Relaxed structures from a DFT study of the reaction CH3OH* → CH3O* + H* on Mo(110) precovered with 1.7 PhEt per nm²

They can include metastable forms and reference structures, such as a clean host or a free molecule. Learned potentials proposed many of the starting structures, and made any amorphous part.

A slab (C24H30Mo100), relaxed in rev-vdW-DF2 with the first 50 atoms held:
154
Lattice="13.6343 0 0 -4.5448 12.8545 0 0 0 25" pbc="T T F"
Mo 0 0 6
Mo 2.727 0 6
Mo 5.454 0 6
Mo 8.181 0 6
Mo 10.907 0 6
Mo -0.909 2.571 6
Mo 1.818 2.571 6
Mo 4.545 2.571 6
Mo 7.272 2.571 6
Mo 9.998 2.571 6
Mo -1.818 5.142 6
Mo 0.909 5.142 6
Mo 3.636 5.142 6
Mo 6.363 5.142 6
Mo 9.089 5.142 6
Mo -2.727 7.713 6
Mo 0 7.713 6
Mo 2.727 7.713 6
Mo 5.454 7.713 6
Mo 8.181 7.713 6
Mo -3.636 10.284 6
Mo -0.909 10.284 6
Mo 1.818 10.284 6
Mo 4.545 10.284 6
Mo 7.272 10.284 6
Mo 0.909 1.286 8.226
Mo 3.636 1.286 8.226
Mo 6.363 1.286 8.226
Mo 9.089 1.286 8.226
Mo 11.816 1.286 8.226
Mo 0 3.856 8.226
Mo 2.727 3.856 8.226
Mo 5.454 3.856 8.226
Mo 8.181 3.856 8.226
Mo 10.907 3.856 8.226
Mo -0.909 6.427 8.226
Mo 1.818 6.427 8.226
Mo 4.545 6.427 8.226
Mo 7.272 6.427 8.226
Mo 9.999 6.427 8.226
Mo -1.818 8.998 8.226
Mo 0.909 8.998 8.226
Mo 3.636 8.998 8.226
Mo 6.363 8.998 8.226
Mo 9.089 8.998 8.226
Mo -2.727 11.569 8.226
Mo 0 11.569 8.226
Mo 2.727 11.569 8.226
Mo 5.454 11.569 8.226
Mo 8.181 11.569 8.226
Mo 10.005 2.567 10.444
Mo -1.805 5.149 10.447
Mo 0.911 5.127 10.448
Mo 2.736 7.711 10.435
Mo 8.185 7.699 10.439
Mo 4.565 10.288 10.45
Mo 10.001 10.273 10.438
Mo -1.811 12.853 10.432
Mo 10.887 0.002 10.453
Mo 13.63 0.003 10.475
Mo -0.912 2.586 10.458
Mo 1.828 2.566 10.465
Mo 4.553 2.567 10.45
Mo 7.285 2.567 10.461
Mo 3.621 5.142 10.462
Mo 9.108 5.133 10.472
Mo 6.347 5.157 10.455
Mo -0.003 7.714 10.479
Mo 5.451 7.726 10.462
Mo 10.895 7.712 10.463
Mo -0.922 10.298 10.452
Mo 1.833 10.277 10.462
Mo 7.283 10.267 10.469
Mo 0.913 12.847 10.459
Mo 3.632 12.84 10.45
Mo 0.945 1.29 12.576
Mo 3.649 1.279 12.582
Mo 6.353 1.279 12.59
Mo 0.018 3.843 12.579
Mo 2.763 3.841 12.594
Mo 5.476 3.816 12.595
Mo 8.123 3.878 12.605
Mo -0.908 6.405 12.57
Mo 7.296 6.421 12.575
Mo 10.014 6.415 12.588
Mo 0.889 9.019 12.582
Mo 6.385 8.973 12.586
Mo 0.021 11.565 12.592
Mo 2.726 11.576 12.581
Mo 5.462 11.556 12.581
Mo 8.159 11.589 12.574
Mo 9.101 1.288 12.684
Mo 11.856 1.265 12.749
Mo 10.903 3.838 12.695
Mo 1.847 6.418 12.683
Mo 4.586 6.401 12.741
Mo 3.65 8.983 12.681
Mo 9.117 9.002 12.694
Mo -2.713 11.559 12.684
Mo -1.787 8.972 12.757
C 9.288 3.015 14.582
C 2.016 8.146 14.578
C 9.365 10.88 14.589
C 11.736 2.832 14.831
H 8.392 3.633 14.841
C 3.05 5.924 14.847
H 1.129 8.773 14.834
C -1.83 10.65 14.837
H 8.478 11.509 14.837
C 10.304 0.785 14.877
C 11.627 1.382 14.932
C 9.126 1.593 14.875
C 10.57 3.689 14.861
C 4.369 6.529 14.933
C 1.841 6.71 14.86
C 4.467 7.976 14.889
C 10.344 8.63 14.925
C 3.297 8.798 14.866
C -1.959 9.203 14.949
C 9.18 9.455 14.878
C -2.976 11.525 14.862
H 0.942 0.712 15.178
H -0.955 3.264 15.193
H 2.97 4.881 15.185
H -0.283 6.649 15.196
H 5.408 8.421 15.233
H -0.872 11.079 15.165
H 5.672 12.596 15.206
H 8.199 1.221 15.314
H 10.238 7.607 15.292
H 8.255 9.11 15.346
H 3.314 9.784 15.335
H 12.421 0.838 15.448
H 5.177 5.96 15.399
H 2.639 0.396 15.544
H 9.715 5.549 15.465
H -1.168 8.65 15.46
H 0.569 5.141 15.56
H 11.483 5.483 15.617
C -2.918 12.82 15.64
C 0.645 6.239 15.654
C 10.559 4.899 15.769
C 0.706 6.642 17.134
C -3.282 12.639 17.12
C 10.412 4.522 17.25
H 0.754 7.736 17.246
H -4.302 12.24 17.234
H 9.484 3.956 17.423
H 11.255 3.895 17.579
H 1.599 6.215 17.615
H -2.591 11.934 17.606
H 1.315 0.743 17.658
H -0.182 6.283 17.677
H 10.386 5.42 17.886
